Relaxed point defects in Y2O3 (Pnma)

Each is one defect in a periodic cell, named by the atoms that it adds and removes. Nearby atoms may have rearranged, and its site needn't be the most stable one. Unless it was free, the lattice is the bulk crystal's, which may come from another functional.

One interstitial Fe atom (FeO72Y48, charge +2, atomic moments summing to 3.8 μB), relaxed in r2SCAN:
121
Lattice="5.9752 -9.9441 0 5.9752 9.9441 0 0 0 12.9259" pbc="T T T"
Y 10.684 -0.836 0.408
Y 4.461 -7.423 0.626
Y 4.458 5.752 0.628
Y 4.419 -4.151 0.651
Y 4.409 -0.834 0.682
Y 4.418 2.477 0.653
O 6.817 -7.464 0.815
O 0.907 -0.837 0.773
O 6.82 -0.837 0.845
O 6.817 5.793 0.817
O 6.781 -4.164 0.872
O 6.78 2.493 0.871
O 9.135 -2.534 1.333
O 9.139 0.863 1.319
O 3.124 -2.494 1.396
O 3.12 0.822 1.393
O 3.152 4.135 1.425
O 9.128 4.135 1.426
Fe 8.567 -0.83 1.738
Y 1.059 0.816 2.522
Y 7.037 7.453 2.524
Y 7.075 -5.863 2.561
Y 7.076 4.187 2.56
O 5.204 -7.475 2.832
Y 6.831 -2.658 2.769
O 11.127 -0.835 2.758
Y 6.823 0.981 2.772
O 5.204 5.802 2.833
O 5.136 -4.131 2.865
O 5.135 -0.835 2.863
O 5.134 2.459 2.866
O 2.164 -0.835 3.635
O 8.175 -0.835 3.638
O 2.188 2.431 3.636
O 8.165 5.838 3.635
O 8.172 -4.168 3.65
O 8.172 2.49 3.65
Y 4.071 -5.805 3.916
Y 3.95 -2.48 3.936
Y 3.947 0.809 3.935
Y 4.07 4.133 3.917
Y 10.077 -2.527 3.962
Y 10.079 0.856 3.964
O 6.141 -2.508 5.018
O 6.14 0.836 5.021
O 6.086 -9.131 5.098
O 6.122 -5.811 5.054
O 6.123 4.138 5.053
O 6.087 7.459 5.095
O 3.797 -0.835 5.644
O 3.802 -4.143 5.651
O 9.774 -0.836 5.653
O 3.801 2.471 5.651
O 9.788 2.487 5.657
O 3.813 5.784 5.658
Y 7.39 -7.468 5.824
Y 7.414 -4.17 5.848
Y 1.409 -0.837 5.835
Y 7.391 5.797 5.823
Y 7.402 -0.838 5.862
Y 7.416 2.499 5.851
Y 4.54 -5.802 7.126
Y 4.541 -2.497 7.125
Y 4.543 0.825 7.126
Y 10.508 0.83 7.132
Y 4.54 4.127 7.127
Y 4.532 7.442 7.131
O 8.138 -5.819 7.284
O 2.16 -2.486 7.278
O 8.141 -2.501 7.288
O 2.161 0.813 7.278
O 8.142 0.826 7.287
O 8.138 4.148 7.284
O 5.866 -0.836 7.799
O 5.824 -7.461 7.875
O 5.84 -4.148 7.852
O 5.842 2.476 7.853
O 5.823 5.788 7.873
O 5.797 9.108 7.912
Y 7.89 -4.154 9.038
Y 1.968 -0.837 9.021
Y 7.892 -0.836 9.047
Y 1.921 2.481 9.013
Y 7.894 2.482 9.037
Y 7.893 5.79 9.013
O 3.769 -5.801 9.299
O 3.787 -2.486 9.297
O 9.743 -2.497 9.303
O 3.787 0.813 9.297
O 9.744 0.823 9.303
O 3.767 4.132 9.299
O 6.761 -5.81 10.095
O 6.758 -2.491 10.098
O 0.819 0.814 10.063
O 6.758 0.821 10.096
O 6.76 4.137 10.095
O 6.794 7.457 10.065
Y 10.936 -0.837 10.224
Y 4.919 -7.455 10.339
Y 4.919 5.782 10.342
Y 4.905 -4.153 10.363
Y 4.917 -0.836 10.396
Y 4.902 2.481 10.361
O 2.875 -4.174 11.535
O 8.833 -4.151 11.549
O 2.878 -0.836 11.51
O 2.873 2.502 11.535
O 8.83 2.48 11.543
O 8.846 -0.837 11.571
O 5.169 -5.8 12.111
O 5.166 -2.483 12.136
O 5.166 0.814 12.134
O 11.207 0.865 12.064
O 5.168 4.127 12.112
O 5.231 7.406 12.066
Y 1.626 -2.513 12.228
Y 1.625 0.84 12.229
Y 7.534 -5.8 12.277
Y 7.524 -2.523 12.266
Y 7.524 0.85 12.266
Y 7.534 4.131 12.278

One interstitial Fe atom (FeO72Y48, charge +4, atomic moments summing to 3.8 μB), loosely relaxed in r2SCAN:
121
Lattice="5.9752 -9.9441 0 5.9752 9.9441 0 0 0 12.9259" pbc="T T T"
Y 10.898 -0.832 0.464
Y 4.462 -7.423 0.588
Y 4.41 -4.167 0.642
Y 4.409 2.503 0.642
Y 4.461 5.759 0.589
Y 4.325 -0.832 0.708
O 6.818 -7.485 0.778
O 6.781 -4.138 0.836
O 1.059 -0.832 0.755
O 6.781 2.475 0.835
O 6.817 5.821 0.778
O 6.71 -0.833 0.946
O 3.142 -2.53 1.417
Fe 8.489 -0.832 1.424
O 3.142 0.865 1.418
O 9.097 4.117 1.351
O 3.121 4.163 1.351
O 9.138 -2.503 1.493
O 9.136 0.84 1.493
Y 7.072 -5.877 2.535
Y 1.107 0.83 2.519
Y 7.071 4.214 2.535
Y 7.083 7.452 2.52
Y 6.82 -2.7 2.748
O 11.22 -0.832 2.733
Y 6.819 1.037 2.747
O 5.213 -7.462 2.793
O 5.141 -4.167 2.84
O 5.141 2.504 2.84
O 5.213 5.799 2.793
O 5.108 -0.832 2.871
O 8.214 -0.831 3.273
O 8.175 -4.194 3.623
O 2.179 -0.832 3.631
O 2.196 2.453 3.629
O 8.174 2.53 3.624
O 8.172 5.827 3.629
Y 4.076 -5.807 3.915
Y 3.965 -2.477 3.925
Y 10.085 -2.531 3.895
Y 3.965 0.814 3.924
Y 10.086 0.868 3.895
Y 4.075 4.143 3.916
O 6.186 -2.507 4.948
O 6.187 0.844 4.948
O 6.065 -9.13 5.099
O 6.111 -5.816 5.066
O 6.112 4.153 5.065
O 6.064 7.467 5.099
O 9.665 -0.831 5.502
O 3.819 -4.128 5.642
O 3.812 -0.831 5.64
O 3.819 2.464 5.642
O 9.783 2.495 5.633
O 3.809 5.785 5.634
Y 7.394 -7.47 5.799
Y 7.429 -4.18 5.817
Y 1.406 -0.832 5.822
Y 7.353 -0.832 5.804
Y 7.428 2.517 5.818
Y 7.395 5.808 5.799
Y 4.544 -5.798 7.114
Y 4.531 -2.499 7.113
Y 4.531 0.835 7.113
Y 10.494 0.838 7.08
Y 4.543 4.133 7.114
Y 4.518 7.443 7.079
O 8.148 -2.504 7.246
O 8.148 0.84 7.246
O 8.125 -5.824 7.268
O 2.157 -2.488 7.269
O 2.157 0.824 7.268
O 8.125 4.162 7.267
O 5.907 -0.832 7.682
O 5.774 -7.481 7.908
O 5.826 -4.138 7.882
O 5.827 2.475 7.881
O 5.773 5.817 7.909
O 5.786 9.113 7.861
Y 7.868 -0.832 8.881
Y 7.873 -4.147 9.016
Y 2.032 -0.832 8.98
Y 1.902 2.494 8.988
Y 7.874 2.484 9.015
Y 7.876 5.787 8.988
O 3.748 -5.824 9.288
O 3.804 -2.461 9.279
O 9.711 -2.413 9.329
O 3.803 0.797 9.279
O 9.711 0.75 9.33
O 3.748 4.16 9.288
O 0.835 0.799 10.043
O 6.81 7.482 10.043
O 6.751 -5.795 10.08
O 6.788 -2.419 10.097
Y 11.057 -0.832 10.125
O 6.788 0.756 10.096
O 6.751 4.131 10.08
Y 4.904 -7.468 10.305
Y 4.881 -4.17 10.321
Y 4.881 2.506 10.321
Y 4.904 5.804 10.305
Y 4.927 -0.832 10.411
O 2.879 -4.177 11.489
O 8.817 -4.119 11.543
O 2.901 -0.831 11.508
O 2.879 2.514 11.49
O 8.817 2.455 11.544
O 5.165 -5.82 12.097
O 5.145 -2.484 12.133
O 5.145 0.821 12.133
O 11.198 0.82 12.053
O 5.165 4.156 12.098
O 5.223 7.46 12.054
Y 7.414 -2.605 12.241
Y 1.653 -2.519 12.184
Y 1.652 0.856 12.185
Y 7.414 0.94 12.24
Y 7.538 -5.82 12.255
Y 7.539 4.157 12.255
O 8.784 -0.832 12.459

One interstitial Fe atom (FeO72Y48), loosely relaxed in r2SCAN:
121
Lattice="5.9752 -9.9441 0 5.9752 9.9441 0 0 0 12.9259" pbc="T T T"
Y 10.543 -0.846 0.348
Y 4.498 -7.427 0.587
Y 4.424 -4.145 0.639
Y 4.448 5.786 0.638
Y 4.404 -0.83 0.699
Y 4.454 2.485 0.653
O 6.825 -7.48 0.813
O 6.798 -4.185 0.839
O 0.83 -0.837 0.836
O 6.802 2.514 0.828
O 6.812 5.797 0.81
O 9.256 0.851 0.919
O 6.99 -0.791 1.036
O 9.16 -2.49 1.306
O 3.112 -2.501 1.384
O 3.141 0.833 1.435
O 3.139 4.135 1.374
O 9.124 4.135 1.38
Fe 8.793 -0.569 2.089
Y 7.056 4.093 2.544
Y 7.042 7.394 2.533
Y 7.058 -5.848 2.551
Y 0.997 0.82 2.559
Y 6.915 -2.609 2.65
O 10.816 -0.694 2.713
O 5.192 -7.435 2.826
O 5.156 -4.145 2.849
Y 6.846 0.808 2.831
O 5.197 5.808 2.831
O 5.114 -0.883 2.872
O 5.162 2.539 2.851
O 8.17 -4.21 3.631
O 2.136 -0.842 3.614
O 2.186 2.453 3.622
O 8.172 5.798 3.62
O 8.179 2.52 3.689
O 8.047 -1.164 3.803
Y 4.044 -5.778 3.91
Y 3.991 -2.49 3.943
Y 10.01 -2.492 3.917
Y 3.953 0.841 3.882
Y 4.057 4.162 3.904
Y 10.001 0.95 4.018
O 6.138 -9.114 5.049
O 6.11 7.479 5.015
O 6.105 -5.804 5.088
O 6.035 -2.534 5.145
O 6.133 0.82 5.085
O 6.091 4.145 5.114
O 3.777 -0.813 5.629
O 3.799 2.485 5.637
O 3.802 5.818 5.649
O 3.772 -4.155 5.657
O 9.789 -0.798 5.682
O 9.778 2.524 5.711
Y 7.405 -7.457 5.813
Y 7.408 -4.156 5.831
Y 1.42 -0.821 5.806
Y 7.385 5.803 5.814
Y 7.387 -0.87 5.915
Y 7.405 2.508 5.883
Y 4.544 -5.785 7.122
Y 4.556 -2.495 7.109
Y 4.554 0.829 7.101
Y 10.513 0.841 7.134
Y 4.547 4.152 7.106
Y 4.525 7.457 7.106
O 8.149 -5.803 7.276
O 2.173 -2.476 7.265
O 8.148 -2.51 7.31
O 2.179 0.833 7.271
O 8.145 0.837 7.316
O 8.134 4.162 7.304
O 5.849 -0.834 7.832
O 5.839 5.813 7.84
O 5.837 -7.451 7.878
O 5.841 -4.139 7.882
O 5.833 2.49 7.859
O 5.822 9.114 7.882
Y 7.911 -4.142 9.04
Y 2.001 -0.828 8.992
Y 1.948 2.484 9.009
Y 7.916 5.806 8.999
Y 7.917 -0.826 9.1
Y 7.914 2.493 9.074
O 3.789 -5.77 9.294
O 3.794 -2.47 9.311
O 9.775 -2.494 9.278
O 3.804 0.812 9.3
O 9.78 0.827 9.285
O 3.782 4.122 9.293
O 0.885 0.801 10.026
O 6.834 7.481 10.047
O 6.788 -5.814 10.082
O 6.763 -2.493 10.116
O 6.758 0.833 10.106
O 6.77 4.178 10.084
Y 10.992 -0.833 10.207
Y 4.954 -7.45 10.315
Y 4.93 5.786 10.338
Y 4.928 -4.14 10.355
Y 4.941 -0.826 10.411
Y 4.923 2.481 10.365
O 8.838 -0.851 11.448
O 8.811 2.51 11.436
O 8.823 -4.141 11.52
O 2.884 2.479 11.53
O 2.896 -4.136 11.559
O 2.906 -0.837 11.583
O 11.271 0.884 11.957
O 5.239 7.364 11.999
O 5.191 -5.772 12.076
O 5.169 4.123 12.089
O 5.231 -2.429 12.188
Y 1.613 0.831 12.245
O 5.194 0.783 12.167
Y 7.561 -5.802 12.27
Y 1.6 -2.495 12.255
Y 7.588 -2.488 12.33
Y 7.583 0.85 12.325
Y 7.547 4.138 12.272

One interstitial Fe atom (FeO72Y48, charge +1, atomic moments summing to 2.9 μB), loosely relaxed in r2SCAN:
121
Lattice="5.9752 -9.9441 0 5.9752 9.9441 0 0 0 12.9259" pbc="T T T"
Y 10.643 -0.844 0.411
Y 4.506 -7.405 0.597
Y 4.417 -4.141 0.651
Y 4.425 -0.832 0.69
Y 4.434 2.479 0.656
Y 4.423 5.787 0.655
O 6.822 -7.466 0.808
O 0.892 -0.846 0.78
O 6.811 5.801 0.819
O 6.798 -4.162 0.856
O 6.836 -0.842 0.901
O 9.213 0.872 0.926
O 6.783 2.512 0.854
O 3.134 -2.493 1.411
O 3.126 0.82 1.401
O 3.139 4.132 1.402
O 9.135 4.128 1.41
O 9.158 -2.454 1.455
Fe 8.622 -0.525 1.889
Y 1.022 0.797 2.518
Y 7.072 4.13 2.545
Y 7.045 7.424 2.538
Y 7.065 -5.878 2.561
Y 6.913 -2.652 2.694
O 5.185 -7.487 2.826
O 11.12 -0.781 2.773
O 5.203 5.776 2.837
O 5.16 -4.151 2.858
O 5.119 -0.829 2.885
Y 6.788 0.88 2.884
O 5.132 2.467 2.868
O 8.168 -4.223 3.644
O 2.154 -0.834 3.631
O 2.167 2.419 3.635
O 8.172 5.802 3.626
O 8.107 -1.019 3.726
O 8.162 2.471 3.674
Y 4.057 -5.806 3.909
Y 3.991 -2.491 3.93
Y 10.045 -2.516 3.902
Y 3.895 0.815 3.925
Y 4.065 4.138 3.92
Y 10.046 0.858 4.01
O 6.088 -9.126 5.124
O 6.105 -5.82 5.068
O 6.091 -2.527 5.07
O 6.115 0.818 5.081
O 6.102 4.122 5.097
O 6.1 7.455 5.059
O 3.789 -4.154 5.648
O 3.781 -0.836 5.642
O 3.787 2.469 5.646
O 3.804 5.794 5.645
O 9.777 -0.824 5.666
O 9.782 2.492 5.679
Y 7.39 -7.469 5.829
Y 7.406 -4.172 5.835
Y 1.404 -0.842 5.829
Y 7.384 5.789 5.813
Y 7.393 -0.867 5.9
Y 7.415 2.489 5.886
Y 4.536 -5.797 7.122
Y 4.542 -2.499 7.118
Y 4.55 0.82 7.116
Y 10.516 0.825 7.144
Y 4.543 4.133 7.119
Y 4.526 7.439 7.108
O 8.138 -5.815 7.281
O 2.159 -2.492 7.272
O 8.141 -2.513 7.295
O 2.167 0.816 7.278
O 8.146 0.821 7.311
O 8.138 4.145 7.295
O 5.851 -0.846 7.827
O 5.836 5.793 7.843
O 5.825 -7.455 7.889
O 5.842 -4.148 7.852
O 5.836 2.481 7.856
O 5.807 9.098 7.904
Y 7.894 -4.146 9.025
Y 1.978 -0.835 9.014
Y 1.939 2.485 9.019
Y 7.896 5.794 9.002
Y 7.907 -0.835 9.085
Y 7.905 2.486 9.075
O 3.781 -5.785 9.293
O 3.783 -2.488 9.297
O 9.757 -2.51 9.289
O 3.793 0.819 9.297
O 9.768 0.827 9.298
O 3.771 4.139 9.302
O 0.85 0.812 10.039
O 6.778 -5.803 10.09
O 6.755 -2.504 10.109
O 6.743 0.823 10.088
O 6.75 4.161 10.091
O 6.799 7.459 10.067
Y 10.95 -0.84 10.219
Y 4.944 -7.453 10.315
Y 4.912 -4.146 10.359
Y 4.913 -0.835 10.392
Y 4.909 2.483 10.363
Y 4.917 5.784 10.36
O 8.797 2.506 11.439
O 8.814 -0.85 11.463
O 2.875 -0.843 11.511
O 2.873 2.499 11.519
O 2.884 -4.163 11.556
O 8.838 -4.13 11.578
O 11.251 0.855 12.009
O 5.181 -5.782 12.094
O 5.177 -2.469 12.145
O 5.162 0.807 12.137
O 5.157 4.139 12.117
O 5.213 7.399 12.056
Y 1.614 -2.51 12.239
Y 1.629 0.836 12.227
Y 7.554 -5.796 12.273
Y 7.534 -2.486 12.295
Y 7.537 0.859 12.267
Y 7.526 4.135 12.272

One interstitial Fe atom (FeO72Y48, charge +3, atomic moments summing to 4.8 μB), loosely relaxed in r2SCAN:
121
Lattice="5.9752 -9.9441 0 5.9752 9.9441 0 0 0 12.9259" pbc="T T T"
Y 10.75 -0.836 0.366
Y 4.469 -7.415 0.611
Y 4.417 -4.148 0.646
Y 4.416 2.476 0.647
Y 4.469 5.741 0.611
Y 4.375 -0.836 0.698
O 6.814 -7.463 0.813
O 0.926 -0.836 0.764
O 6.814 5.792 0.813
O 6.795 -4.148 0.886
O 6.86 -0.836 0.936
O 6.796 2.476 0.884
O 9.186 -2.442 1.28
O 9.186 0.77 1.283
O 3.104 -2.503 1.384
O 3.106 0.83 1.387
O 3.15 4.143 1.416
O 9.125 4.129 1.416
Fe 8.515 -0.837 1.778
Y 1.059 0.816 2.515
Y 7.034 7.456 2.515
Y 7.083 -5.876 2.562
Y 7.081 4.205 2.562
O 11.102 -0.837 2.737
O 5.198 -7.482 2.825
Y 6.771 -2.703 2.797
Y 6.772 1.032 2.795
O 5.198 5.81 2.826
O 5.107 -4.139 2.866
O 5.111 -0.837 2.862
O 5.108 2.466 2.866
O 8.178 -4.152 3.641
O 2.148 -0.836 3.637
O 8.127 -0.836 3.581
O 2.182 2.422 3.636
O 8.178 2.481 3.64
O 8.157 5.85 3.636
Y 4.069 -5.806 3.926
Y 3.924 -2.475 3.949
Y 3.925 0.803 3.947
Y 4.069 4.132 3.925
Y 10.096 -2.541 3.984
Y 10.096 0.869 3.983
O 6.128 -5.809 5.039
O 6.136 -2.511 5.019
O 6.137 0.839 5.018
O 6.127 4.136 5.04
O 6.074 -9.133 5.113
O 6.072 7.46 5.117
O 3.793 -0.835 5.649
O 9.732 -0.836 5.616
O 3.798 -4.141 5.651
O 3.798 2.468 5.651
O 9.787 2.491 5.657
O 3.812 5.779 5.658
Y 7.387 -7.467 5.826
Y 1.403 -0.836 5.846
Y 7.387 5.793 5.826
Y 7.417 -4.174 5.853
Y 7.38 -0.836 5.884
Y 7.418 2.502 5.853
Y 4.537 -5.8 7.127
Y 4.54 -2.5 7.131
Y 4.54 0.828 7.132
Y 10.5 0.834 7.132
Y 4.538 4.124 7.128
Y 4.525 7.439 7.132
O 8.135 -5.821 7.285
O 2.159 -2.487 7.282
O 8.142 -2.501 7.288
O 2.159 0.814 7.282
O 8.142 0.827 7.287
O 8.135 4.15 7.285
O 5.876 -0.836 7.787
O 5.817 -7.463 7.878
O 5.842 -4.151 7.852
O 5.844 2.477 7.852
O 5.815 5.79 7.879
O 5.788 9.108 7.901
Y 7.891 -4.157 9.033
Y 1.979 -0.837 9.024
Y 1.923 2.481 9.01
Y 7.894 2.485 9.029
Y 7.897 5.791 9.011
Y 7.896 -0.836 9.057
O 3.771 -5.8 9.3
O 3.792 -2.484 9.304
O 9.745 -2.498 9.305
O 3.79 0.811 9.304
O 9.745 0.824 9.305
O 3.769 4.13 9.3
O 6.767 -5.811 10.099
O 6.757 -2.499 10.097
O 0.824 0.814 10.059
O 6.757 0.829 10.096
O 6.767 4.136 10.098
O 6.8 7.458 10.059
Y 10.951 -0.837 10.197
Y 4.929 -7.452 10.324
Y 4.931 5.779 10.325
Y 4.912 -4.155 10.36
Y 4.918 -0.837 10.415
Y 4.907 2.483 10.358
O 2.895 -4.174 11.545
O 2.886 -0.836 11.516
O 2.894 2.503 11.549
O 8.846 -4.149 11.562
O 8.825 -0.836 11.57
O 8.845 2.477 11.564
O 5.181 -5.796 12.119
O 11.215 0.868 12.055
O 5.182 4.122 12.118
O 5.24 7.404 12.056
Y 1.639 -2.518 12.216
O 5.188 -2.46 12.161
Y 7.531 -2.534 12.244
Y 1.637 0.845 12.218
O 5.188 0.789 12.16
Y 7.532 0.86 12.244
Y 7.544 -5.804 12.281
Y 7.544 4.135 12.28
